Relaxed surfaces of MgZn2O3 (Cmc21)

Miller indices refer to the conventional cell with roughly a = 9.8 Å, b = 5.6 Å, c = 5.2 Å. A slab's termination, or an adsorbate's site, needn't be the most stable one. Unless it was free, the lattice is the bulk crystal's, which may come from another functional.

A (100) slab (6 Mg, 18 O and 12 Zn atoms), relaxed in r2SCAN:
36
Lattice="5.1819 0 0 0 5.6193 0 0 0 27.2983" pbc="T T F"
O 0.644 1.848 7.189
O 3.235 3.771 7.189
Zn 2.479 2.075 7.384
Zn 5.07 3.544 7.384
Mg 5.18 0.907 8.749
Mg 2.589 4.712 8.749
O 3.218 0.94 8.788
O 0.627 4.679 8.788
O 0.607 1.857 10.388
Zn 2.594 1.884 10.42
Zn 0.003 3.736 10.42
O 3.198 3.763 10.388
Zn 0.005 0.937 12.021
O 3.2 0.94 12.035
O 0.609 4.679 12.035
Zn 2.596 4.682 12.021
O 0.609 1.885 13.649
Mg 2.581 1.867 13.649
O 3.2 3.735 13.649
Mg 5.172 3.752 13.649
Zn 0.005 0.937 15.277
O 3.2 0.94 15.263
O 0.609 4.679 15.263
Zn 2.596 4.682 15.277
O 0.607 1.857 16.911
Zn 2.594 1.884 16.878
Zn 0.003 3.736 16.878
O 3.198 3.763 16.911
O 3.218 0.94 18.511
Mg 5.18 0.907 18.55
O 0.627 4.679 18.511
Mg 2.589 4.712 18.55
Zn 2.479 2.075 19.914
Zn 5.07 3.544 19.914
O 0.644 1.848 20.109
O 3.235 3.771 20.109

A (110) slab (6 Mg, 18 O and 12 Zn atoms), relaxed in r2SCAN with the first 12 atoms held:
36
Lattice="5.1819 0 0 0 5.6189 0 0 0 27.3093" pbc="T T F"
O 3.193 0.462 12.032
Zn 5.178 0.472 12.034
O 0.602 2.348 12.029
Zn 2.587 2.337 12.026
O 3.193 3.282 13.648
Mg 2.577 5.146 13.644
Zn 5.178 3.279 13.658
O 0.605 5.159 13.667
O 3.196 0.46 15.26
Mg 5.168 0.473 15.283
O 0.602 2.337 15.279
Zn 2.587 2.34 15.269
O 3.22 3.262 7.187
O 0.632 5.201 7.162
Zn 5.052 3.501 7.386
Zn 2.468 4.958 7.382
Zn 5.18 0.513 8.744
Mg 2.576 2.307 8.741
O 3.204 0.462 8.787
O 0.611 2.379 8.797
O 3.19 3.256 10.385
Mg 5.166 3.294 10.432
Zn 2.582 5.138 10.419
O 0.597 5.163 10.401
O 3.19 3.256 16.906
Zn 5.178 3.284 16.899
Zn 2.585 5.132 16.868
O 0.601 5.162 16.898
O 3.207 0.465 18.495
Mg 2.582 2.31 18.541
O 0.61 2.361 18.549
Zn 0.004 0.482 18.563
Zn 2.457 4.956 19.875
Mg 5.093 3.411 20.028
O 3.216 3.267 20.101
O 0.622 5.17 20.142

A (010) slab (8 Mg, 24 O and 16 Zn atoms), relaxed in r2SCAN:
48
Lattice="5.1819 0 0 0 9.7321 0 0 0 23.7181" pbc="T T F"
O 3.219 0 7.196
O 3.196 3.255 7.214
O 3.196 6.477 7.214
Mg 5.089 0 7.367
Zn 5.008 3.242 7.534
Zn 5.008 6.49 7.534
Zn 2.619 1.617 8.012
Mg 2.571 4.866 8.04
Zn 2.619 8.115 8.012
O 0.629 1.613 8.118
O 0.629 8.119 8.118
O 0.618 4.866 8.181
Zn 0.005 1.616 10.043
O 3.22 1.613 9.972
O 3.212 4.866 9.958
Zn 0.005 8.116 10.043
O 3.22 8.12 9.972
Mg 5.176 4.866 10.079
Mg 2.607 0 10.884
O 0.628 3.242 10.943
Zn 2.615 3.232 10.879
O 0.628 6.49 10.943
Zn 2.615 6.5 10.879
O 0.636 0 10.953
Mg 0.016 0 12.834
O 3.227 0 12.765
Zn 0.024 3.232 12.839
O 3.218 3.242 12.775
Zn 0.024 6.5 12.839
O 3.218 6.49 12.775
Mg 2.585 4.866 13.639
O 0.629 1.613 13.746
Zn 2.596 1.616 13.676
O 0.629 8.12 13.746
Zn 2.596 8.116 13.676
O 0.621 4.866 13.76
O 3.209 4.866 15.537
O 3.22 1.613 15.6
O 3.22 8.119 15.6
Zn 0.028 1.617 15.706
Mg 5.162 4.866 15.678
Zn 0.028 8.115 15.706
Zn 2.417 3.242 16.184
Zn 2.417 6.49 16.184
Mg 2.498 0 16.351
O 0.628 0 16.522
O 0.605 3.255 16.504
O 0.605 6.477 16.504

A (310) slab (8 Mg, 24 O and 16 Zn atoms), relaxed in r2SCAN:
48
Lattice="5.1819 0 0 0 9.7327 0 0 0 23.6946" pbc="T T F"
O 0.606 0.813 7.185
O 0.621 4.075 7.213
O 0.606 7.296 7.211
Mg 2.486 4.04 7.347
Zn 2.424 0.799 7.512
Zn 2.421 7.303 7.511
Zn 0.028 2.451 8.002
Mg 5.175 5.679 8.039
Zn 0.015 8.924 8.011
O 3.219 2.432 8.098
O 3.212 5.66 8.093
O 3.217 8.917 8.159
O 0.629 2.426 9.966
Zn 2.596 2.431 10.02
O 0.617 5.683 9.951
Zn 2.589 5.666 10.024
O 0.634 8.941 9.979
Mg 2.595 8.914 10.055
Mg 0.015 0.823 10.891
O 3.225 0.807 10.928
Zn 0.027 4.05 10.869
O 3.22 4.051 10.924
Zn 0.027 7.312 10.875
O 3.22 7.287 10.924
O 0.629 0.815 12.77
Zn 2.618 0.816 12.825
Mg 2.606 4.043 12.803
O 0.634 4.059 12.766
O 0.629 7.311 12.771
Zn 2.618 7.286 12.82
Mg 0.004 5.685 13.639
Zn 0.005 2.435 13.674
O 3.22 2.439 13.729
O 3.225 5.658 13.715
O 3.207 8.916 13.743
Zn 5.18 8.932 13.67
O 0.626 5.681 15.535
O 0.628 2.434 15.596
O 0.621 8.938 15.602
Zn 2.619 2.415 15.693
Zn 2.606 5.675 15.684
Mg 2.584 8.92 15.656
Zn 5.015 4.066 16.183
Zn 5.012 7.295 16.183
Mg 5.077 0.825 16.347
O 3.212 0.791 16.481
O 3.197 4.053 16.51
O 3.197 7.302 16.483
